Relaxed structures: Pbam PbZrO3(011) on Pnma GeS(100)

1 cell of PbZrO3(011) on 5 of GeS(100), with [100] along [011]; the film is strained by −2.9% and −3.2% in the plane and +2.7% along its normal. The learned potential PET-MAD placed the film on the substrate, for up to three pairs of terminations. DFT then relaxed up to 6 Å on each side of the interface, with the rest of the substrate held and the rest of the film rigid, and the same atoms of each slab alone.

The interface (50 Ge, 72 O, 24 Pb, 50 S and 24 Zr atoms), relaxed in r2SCAN+rVV10:
220
Lattice="3.6021 4.4093 0 -10.8062 8.8186 0 0 0 61.44" pbc="T T F"
Ge -0.901 2.646 6.964
Ge -8.105 7.055 6.964
Ge -4.503 7.055 6.964
Ge -0.901 7.055 6.964
Ge -8.105 11.464 6.964
S -2.699 4.247 7.275
S 0.903 4.247 7.275
S -9.903 8.656 7.275
S -6.301 8.656 7.275
S -2.699 8.656 7.275
S -0.897 2.056 9.306
S -4.499 6.465 9.306
S -0.897 6.465 9.306
S -8.101 10.875 9.306
S -4.499 10.875 9.306
Ge -2.698 4.867 9.607
Ge 0.904 4.867 9.607
Ge -9.902 9.276 9.607
Ge -6.3 9.276 9.607
Ge -2.698 9.276 9.607
Ge -4.503 3.83 12.329
Ge -0.9 3.83 12.329
Ge 2.702 3.83 12.329
Ge -8.105 8.239 12.329
Ge -4.503 8.239 12.329
S -2.702 2.235 12.624
S 0.901 2.235 12.624
S -6.304 6.644 12.624
S -2.702 6.644 12.624
S -6.304 11.054 12.624
S -4.503 4.44 14.694
S -0.9 4.44 14.694
S 2.702 4.44 14.694
S -8.105 8.849 14.694
S -4.503 8.849 14.694
Ge 0.9 1.626 14.99
Ge -6.304 6.035 14.99
Ge -2.702 6.035 14.99
Ge 0.9 6.035 14.99
Ge -6.304 10.444 14.99
Ge -0.9 2.784 17.588
Ge -8.105 7.193 17.588
Ge -4.503 7.193 17.588
Ge -0.901 7.193 17.588
Ge -8.105 11.602 17.588
S -2.702 4.379 17.884
S 0.901 4.379 17.884
S -9.906 8.788 17.884
S -6.304 8.788 17.884
S -2.702 8.788 17.884
S -0.9 2.174 19.953
S -4.503 6.584 19.953
S -0.9 6.584 19.953
S -8.105 10.993 19.953
S -4.503 10.993 19.953
Ge -2.702 4.988 20.249
Ge 0.9 4.988 20.249
Ge -9.906 9.398 20.249
Ge -6.304 9.398 20.249
Ge -2.702 9.398 20.249
Ge -4.503 3.83 22.848
Ge -0.9 3.83 22.848
Ge 2.702 3.83 22.848
Ge -8.105 8.239 22.848
Ge -4.503 8.239 22.848
S -2.702 2.235 23.143
S 0.901 2.235 23.143
S -6.304 6.644 23.143
S -2.702 6.644 23.143
S -6.304 11.054 23.143
S -4.503 4.44 25.213
S -0.9 4.44 25.213
S 2.702 4.44 25.213
S -8.105 8.849 25.213
S -4.503 8.849 25.213
Ge 0.9 1.626 25.508
Ge -6.304 6.035 25.508
Ge -2.702 6.035 25.508
Ge 0.9 6.035 25.508
Ge -6.304 10.444 25.508
Ge -0.964 2.851 28.1
Ge -4.502 7.235 28.053
Ge -8.162 7.251 28.079
Ge -8.095 11.629 28.101
Ge -0.833 7.201 28.166
S -9.926 8.797 28.325
S -6.314 8.826 28.45
S -2.692 8.8 28.403
S -2.683 4.37 28.455
S 0.865 4.389 28.479
S -4.61 6.6 30.412
S -8.081 11.05 30.489
S -4.495 11.012 30.479
S -0.897 2.017 30.612
S -0.824 6.713 30.571
Ge -2.746 9.363 30.721
Ge -6.308 9.508 30.748
Ge 0.816 4.948 30.803
Ge -9.774 9.32 30.987
Ge -2.698 5.388 31.229
O -2.964 6.526 32.824
O -9.557 10.127 32.976
Pb -0.458 2.709 33.306
Pb -4.826 7.846 33.435
O 1.996 5.423 34.213
Zr -8.034 9.825 34.244
O -6.26 10.62 34.341
Zr -2.677 5.383 34.426
O -3.587 9.386 34.404
O -3.212 3.544 34.788
O -7.746 8.064 34.974
O -1.02 5.59 35.38
O -4.044 6.308 35.505
Zr 0.914 6.151 35.741
Zr -4.614 10.598 35.658
Pb -7.357 12.857 35.745
O -8.716 10.778 35.852
Pb -1.917 8.536 35.956
O -0.877 2.631 36.409
O 1.442 4.46 36.84
O -5.041 8.794 36.782
O -6.57 6.286 36.956
O -5.933 11.297 37.267
Zr 0.822 2.546 37.471
Zr -4.632 6.941 37.512
Pb -7.163 9.245 37.588
Pb -1.921 4.488 37.651
O 0.261 6.858 37.722
O -4.428 4.949 38.046
O -2.718 7.295 38.152
O -10.173 9.507 38.334
O -8.38 11.707 38.817
O -0.227 3.521 39.024
Pb 1.64 5.261 39.249
Zr -0.975 7.61 39.212
Pb -3.573 9.977 39.188
Zr -6.35 12.056 39.227
O -5.387 7.218 39.439
O -6.435 10.005 39.745
O -8.057 7.653 39.959
O -2.848 3.929 40.203
O -0.851 5.977 40.419
O -1.913 8.761 40.736
Zr -0.958 3.932 40.942
Pb -8.956 10.728 40.911
Pb -3.739 6.009 40.976
Zr -6.332 8.374 40.956
O -7.055 12.48 41.167
O 1.063 4.161 41.45
O -0.832 2.033 41.664
O -4.621 8.796 41.977
O -6.496 6.662 42.176
O -7.56 9.178 42.453
Zr 2.705 4.671 42.673
Pb -0.112 6.739 42.65
Zr -2.733 9.047 42.678
Pb -5.28 11.42 42.711
O -1.395 4.682 42.891
O -4.343 5.144 43.208
O -2.352 7.203 43.435
O -8.456 11.654 43.66
O -10.08 9.305 43.88
O 1.381 5.358 44.189
Pb 0.1 3.299 44.431
Zr -2.718 5.365 44.407
Pb -5.539 7.43 44.37
Zr -8.087 9.803 44.403
O -3.259 9.672 44.63
O -7.921 7.775 44.9
O -6.2 10.058 45.11
O -2.774 3.594 45.421
O -1.073 5.866 45.636
O -3.756 6.375 45.918
Zr 0.943 6.105 46.14
Zr -4.488 10.477 46.125
Pb -7.087 12.844 46.102
Pb -1.873 8.128 46.162
O -8.9 10.085 46.352
O 0.858 4.053 46.658
O -0.764 1.701 46.872
O -6.361 6.796 47.116
O -4.364 8.844 47.332
O -5.426 11.628 47.649
Pb -1.663 4.776 47.825
Zr 0.961 2.423 47.869
Zr -4.471 6.799 47.855
Pb -7.252 8.876 47.889
O 0.238 6.529 48.08
O -2.428 7.113 48.244
O -4.252 4.928 48.712
O -8.104 11.546 48.92
O -10.023 9.488 48.994
O -0.251 3.154 49.42
Pb 1.902 5.566 49.495
Pb -3.654 9.636 49.469
Zr -0.83 7.485 49.608
Zr -6.2 11.93 49.57
O -4.896 7.574 49.785
O -7.875 8.22 50.123
O -1.449 5.574 50.251
O -5.751 10.081 50.28
O -2.752 3.026 50.692
Pb -8.937 10.334 51.135
O -2.134 8.095 51.154
Pb -3.475 6.031 51.282
Zr -0.937 3.882 51.39
Zr -6.206 8.309 51.418
O -6.773 12.564 51.566
O 0.952 4.451 51.868
O -6.664 6.446 52.101
O -0.482 2.121 52.429
O -7.25 9.546 52.642
Zr 2.684 4.64 52.745
O -4.57 8.282 52.73
Zr -2.784 9.061 52.771
O -2.068 4.714 52.883
Pb -6.039 11.114 53.613
Pb -3.135 3.328 54.127
O -4.994 4.342 54.117
O -7.659 12.421 54.309

The strained slab of Pbam PbZrO3(011) alone (72 O, 24 Pb and 24 Zr atoms), relaxed in r2SCAN+rVV10:
120
Lattice="3.6021 4.4093 0 -10.8062 8.8186 0 0 0 34.56" pbc="T T F"
O -3.197 6.417 6.514
O -9.536 10.144 6.86
Pb -0.433 2.553 7.216
Pb -4.829 7.695 7.255
O 1.945 5.302 7.947
Zr -2.742 5.368 8.063
Zr -8.047 9.77 8.057
O -6.269 10.586 8.1
O -3.602 9.282 8.18
O -3.214 3.499 8.479
O -7.762 7.992 8.778
O -1.051 5.589 9.014
O -4.094 6.278 9.227
Zr -4.633 10.52 9.405
Zr 0.862 6.097 9.451
Pb -7.351 12.784 9.55
Pb -1.906 8.463 9.685
O -8.672 10.729 9.692
O -0.831 2.58 9.984
O 1.4 4.432 10.593
O -5.073 8.746 10.553
O -6.583 6.218 10.713
O -5.954 11.254 11.023
Zr 0.783 2.515 11.211
Zr -4.658 6.89 11.249
Pb -1.966 4.451 11.329
Pb -7.201 9.177 11.346
O 0.264 6.841 11.427
O -4.417 4.902 11.792
O -2.727 7.234 11.88
O -10.226 9.47 12.076
O -8.415 11.673 12.561
O -0.298 3.459 12.739
Zr -0.998 7.565 12.95
Pb -3.597 9.932 12.926
Pb 1.617 5.216 12.987
Zr -6.373 12.011 12.964
O -5.41 7.173 13.177
O -6.458 9.96 13.483
O -8.08 7.608 13.696
O -2.871 3.884 13.941
O -0.874 5.933 14.156
O -1.936 8.716 14.474
Pb -8.979 10.683 14.649
Zr -0.982 3.888 14.679
Pb -3.763 5.965 14.714
Zr -6.355 8.33 14.694
O -7.078 12.436 14.905
O 1.039 4.116 15.188
O -0.856 1.988 15.402
O -4.645 8.752 15.714
O -6.52 6.618 15.913
O -7.583 9.133 16.191
Zr 2.682 4.626 16.41
Pb -0.135 6.695 16.388
Zr -2.757 9.002 16.416
Pb -5.304 11.376 16.449
O -1.419 4.638 16.628
O -4.367 5.099 16.946
O -2.376 7.158 17.173
O -8.479 11.609 17.397
O -10.103 9.261 17.617
O 1.358 5.314 17.927
Zr -2.741 5.32 18.145
Pb -5.562 7.386 18.108
Zr -8.111 9.759 18.14
Pb 0.076 3.254 18.168
O -3.283 9.627 18.368
O -7.945 7.73 18.637
O -6.223 10.013 18.847
O -2.798 3.549 19.159
O -1.096 5.821 19.374
O -3.78 6.33 19.656
Pb -7.11 12.799 19.839
Zr 0.92 6.06 19.877
Pb -1.897 8.083 19.9
Zr -4.512 10.432 19.863
O -8.924 10.04 20.09
O 0.835 4.009 20.396
O -0.787 1.657 20.609
O -6.385 6.751 20.854
O -4.388 8.8 21.069
O -5.45 11.583 21.387
Zr 0.938 2.378 21.607
Pb -1.686 4.732 21.562
Zr -4.495 6.755 21.592
Pb -7.276 8.832 21.627
O 0.215 6.484 21.818
O -2.451 7.069 21.981
O -4.276 4.884 22.45
O -10.046 9.443 22.732
O -8.128 11.501 22.657
O -0.275 3.109 23.158
Pb 1.879 5.521 23.232
Pb -3.677 9.591 23.207
Zr -0.854 7.44 23.346
Zr -6.224 11.885 23.308
O -4.92 7.529 23.523
O -7.899 8.175 23.861
O -1.473 5.529 23.988
O -5.775 10.036 24.017
O -2.776 2.981 24.43
O -2.157 8.051 24.891
Pb -8.96 10.289 24.873
Pb -3.498 5.986 25.019
Zr -0.96 3.837 25.128
Zr -6.229 8.265 25.156
O -6.796 12.519 25.304
O 0.928 4.406 25.605
O -6.688 6.401 25.839
O -0.505 2.076 26.167
O -7.274 9.501 26.38
Zr 2.66 4.595 26.482
O -4.594 8.238 26.468
Zr -2.808 9.016 26.508
O -2.092 4.669 26.62
Pb -6.062 11.069 27.351
Pb -3.158 3.284 27.865
O -5.017 4.298 27.855
O -7.682 12.376 28.047
